Relaxed structures: Rb2HgGeSe4

Films of Rb2HgGeSe4 with (001) faces were cut to different thicknesses. Each has the bulk's composition, and bare surfaces. Indices refer to the conventional cell of the ordered crystal (I-42m). The in-plane lattice was held at the bulk's, and all atoms relaxed.

Rb2HgGeSe4 (I-42m), relaxed in PBEsol:
{"group": "I-42m", "cell": {"a": 8.178, "c": 6.922}, "sites": [["Ge", "2b", 0, 0, 0.5], ["Hg", "2a", 0, 0, 0], ["Rb", "4c", 0, 0.5, 0], ["Se", "8i", 0.1608, 0.1608, 0.7172]]}

The (001) surface of Rb2HgGeSe4 (I-42m), 6.9 Å film, relaxed in r2SCAN:
16
Lattice="8.308 0 0 0 8.308 0 0 0 19.4688" pbc="T T F"
Se 6.905 1.403 6.227
Se 1.403 6.905 6.227
Ge 0 0 7.281
Rb 4.154 0 7.562
Rb 0 4.154 7.562
Se 1.51 1.51 9.075
Se 6.798 6.798 9.075
Hg 4.154 4.154 9.157
Hg 0 0 10.311
Se 5.664 2.644 10.394
Se 2.644 5.664 10.394
Rb 4.154 0 11.907
Rb 0 4.154 11.907
Ge 4.154 4.154 12.188
Se 2.751 2.751 13.241
Se 5.557 5.557 13.241

The (001) surface of Rb2HgGeSe4 (I-42m), 6.9 Å film, relaxed in PBEsol:
16
Lattice="8.1781 0 0 0 8.1781 0 0 0 19.4688" pbc="T T F"
Se 6.806 1.372 6.272
Se 1.372 6.806 6.272
Ge 0 0 7.482
Rb 4.089 0 7.559
Rb 0 4.089 7.559
Hg 4.089 4.089 8.828
Se 1.42 1.42 9.11
Se 6.759 6.759 9.11
Se 5.509 2.669 10.358
Se 2.669 5.509 10.358
Hg 0 0 10.64
Rb 4.089 0 11.909
Rb 0 4.089 11.909
Ge 4.089 4.089 11.987
Se 2.717 2.717 13.197
Se 5.461 5.461 13.197

The (001) surface of Rb2HgGeSe4 (I-42m), 10.4 Å film, relaxed in r2SCAN:
24
Lattice="8.308 0 0 0 8.308 0 0 0 22.9299" pbc="T T F"
Se 7.045 1.263 6.496
Se 1.263 7.045 6.496
Rb 4.154 0 7.622
Rb 0 4.154 7.622
Ge 0 0 7.991
Hg 4.154 4.154 8.135
Se 1.337 1.337 9.494
Se 6.971 6.971 9.494
Se 5.5 2.808 10.01
Se 2.808 5.5 10.01
Hg 0 0 11.465
Rb 4.154 0 11.465
Rb 0 4.154 11.465
Ge 4.154 4.154 11.465
Se 2.808 2.808 12.92
Se 5.5 5.5 12.92
Se 6.971 1.337 13.436
Se 1.337 6.971 13.436
Hg 4.154 4.154 14.795
Ge 0 0 14.939
Rb 4.154 0 15.308
Rb 0 4.154 15.308
Se 1.263 1.263 16.434
Se 7.045 7.045 16.434

The (001) surface of Rb2HgGeSe4 (I-42m), 10.4 Å film, relaxed in PBEsol:
24
Lattice="8.1781 0 0 0 8.1781 0 0 0 22.9299" pbc="T T F"
Se 6.906 1.272 6.556
Se 1.272 6.906 6.556
Rb 4.089 0 7.673
Rb 0 4.089 7.673
Ge 0 0 8.038
Hg 4.089 4.089 8.2
Se 1.343 1.343 9.545
Se 6.835 6.835 9.545
Se 5.446 2.732 10.008
Se 2.732 5.446 10.008
Hg 0 0 11.465
Rb 4.089 0 11.465
Rb 0 4.089 11.465
Ge 4.089 4.089 11.465
Se 2.732 2.732 12.922
Se 5.446 5.446 12.922
Se 6.835 1.343 13.385
Se 1.343 6.835 13.385
Hg 4.089 4.089 14.73
Ge 0 0 14.892
Rb 4.089 0 15.257
Rb 0 4.089 15.257
Se 1.272 1.272 16.374
Se 6.906 6.906 16.374

The (001) surface of Rb2HgGeSe4 (I-42m), 13.8 Å film, relaxed in r2SCAN:
32
Lattice="8.308 0 0 0 8.308 0 0 0 26.3911" pbc="T T F"
Se 7.02 1.288 6.39
Se 1.288 7.02 6.39
Rb 4.154 0 7.515
Rb 0 4.154 7.515
Ge 0 0 7.834
Hg 4.154 4.154 8.298
Se 1.337 1.337 9.355
Se 6.971 6.971 9.355
Se 5.489 2.819 10.147
Se 2.819 5.489 10.147
Hg 0 0 11.289
Rb 4.154 0 11.392
Rb 0 4.154 11.392
Ge 4.154 4.154 11.656
Se 2.824 2.824 13.098
Se 5.484 5.484 13.098
Se 6.978 1.33 13.293
Se 1.33 6.978 13.293
Ge 0 0 14.735
Rb 4.154 0 14.999
Rb 0 4.154 14.999
Hg 4.154 4.154 15.102
Se 1.335 1.335 16.244
Se 6.973 6.973 16.244
Se 5.491 2.817 17.036
Se 2.817 5.491 17.036
Hg 0 0 18.093
Ge 4.154 4.154 18.557
Rb 4.154 0 18.876
Rb 0 4.154 18.876
Se 2.866 2.866 20.001
Se 5.442 5.442 20.001

The (001) surface of Rb2HgGeSe4 (I-42m), 13.8 Å film, relaxed in PBEsol:
32
Lattice="8.1781 0 0 0 8.1781 0 0 0 26.3911" pbc="T T F"
Se 6.896 1.282 6.419
Se 1.282 6.896 6.419
Rb 4.089 0 7.557
Rb 0 4.089 7.557
Ge 0 0 7.878
Hg 4.089 4.089 8.378
Se 1.341 1.341 9.391
Se 6.837 6.837 9.391
Se 5.429 2.75 10.2
Se 2.75 5.429 10.2
Hg 0 0 11.291
Rb 4.089 0 11.416
Rb 0 4.089 11.416
Ge 4.089 4.089 11.704
Se 6.841 1.337 13.238
Se 2.752 2.752 13.153
Se 5.426 5.426 13.153
Se 1.337 6.841 13.238
Ge 0 0 14.687
Rb 4.089 0 14.975
Rb 0 4.089 14.975
Hg 4.089 4.089 15.1
Se 1.339 1.339 16.191
Se 6.839 6.839 16.191
Se 5.43 2.748 17
Se 2.748 5.43 17
Hg 0 0 18.013
Ge 4.089 4.089 18.513
Rb 4.089 0 18.835
Rb 0 4.089 18.835
Se 2.807 2.807 19.972
Se 5.371 5.371 19.972

The (001) surface of Rb2HgGeSe4 (I-42m), 17.3 Å film, relaxed in r2SCAN:
40
Lattice="8.308 0 0 0 8.308 0 0 0 29.8523" pbc="T T F"
Se 7.046 1.262 6.413
Se 1.262 7.046 6.413
Rb 4.154 0 7.527
Rb 0 4.154 7.527
Ge 0 0 7.91
Hg 4.154 4.154 8.176
Se 1.33 1.33 9.422
Se 6.978 6.978 9.422
Se 5.495 2.814 10.041
Se 2.814 5.495 10.041
Hg 0 0 11.396
Rb 4.154 0 11.353
Rb 0 4.154 11.353
Ge 4.154 4.154 11.529
Se 2.822 2.822 12.97
Se 5.486 5.486 12.97
Se 6.998 1.31 13.415
Se 1.31 6.998 13.415
Ge 0 0 14.926
Rb 4.154 0 14.926
Rb 0 4.154 14.926
Hg 4.154 4.154 14.926
Se 1.31 1.31 16.438
Se 6.998 6.998 16.438
Se 5.486 2.822 16.882
Se 2.822 5.486 16.882
Ge 4.154 4.154 18.323
Hg 0 0 18.457
Rb 4.154 0 18.5
Rb 0 4.154 18.5
Se 2.814 2.814 19.811
Se 5.495 5.495 19.811
Se 6.978 1.33 20.43
Se 1.33 6.978 20.43
Hg 4.154 4.154 21.676
Ge 0 0 21.943
Rb 4.154 0 22.325
Rb 0 4.154 22.325
Se 1.262 1.262 23.439
Se 7.046 7.046 23.439

The (001) surface of Rb2HgGeSe4 (I-42m), 17.3 Å film, relaxed in PBEsol:
40
Lattice="8.1781 0 0 0 8.1781 0 0 0 29.8523" pbc="T T F"
Se 6.927 1.251 6.474
Se 1.251 6.927 6.474
Rb 4.089 0 7.598
Rb 0 4.089 7.598
Ge 0 0 7.994
Hg 4.089 4.089 8.256
Se 1.332 1.332 9.502
Se 6.846 6.846 9.502
Se 5.435 2.743 10.084
Se 2.743 5.435 10.084
Hg 0 0 11.437
Rb 4.089 0 11.395
Rb 0 4.089 11.395
Ge 4.089 4.089 11.57
Se 2.752 2.752 13.012
Se 5.426 5.426 13.012
Se 6.864 1.314 13.411
Se 1.314 6.864 13.411
Ge 0 0 14.926
Rb 4.089 0 14.926
Rb 0 4.089 14.926
Hg 4.089 4.089 14.926
Se 1.314 1.314 16.441
Se 6.864 6.864 16.441
Se 5.426 2.752 16.841
Se 2.752 5.426 16.841
Ge 4.089 4.089 18.282
Hg 0 0 18.415
Rb 4.089 0 18.458
Rb 0 4.089 18.458
Se 2.743 2.743 19.768
Se 5.435 5.435 19.768
Se 6.846 1.332 20.351
Se 1.332 6.846 20.351
Hg 4.089 4.089 21.596
Ge 0 0 21.858
Rb 4.089 0 22.254
Rb 0 4.089 22.254
Se 1.251 1.251 23.379
Se 6.927 6.927 23.379
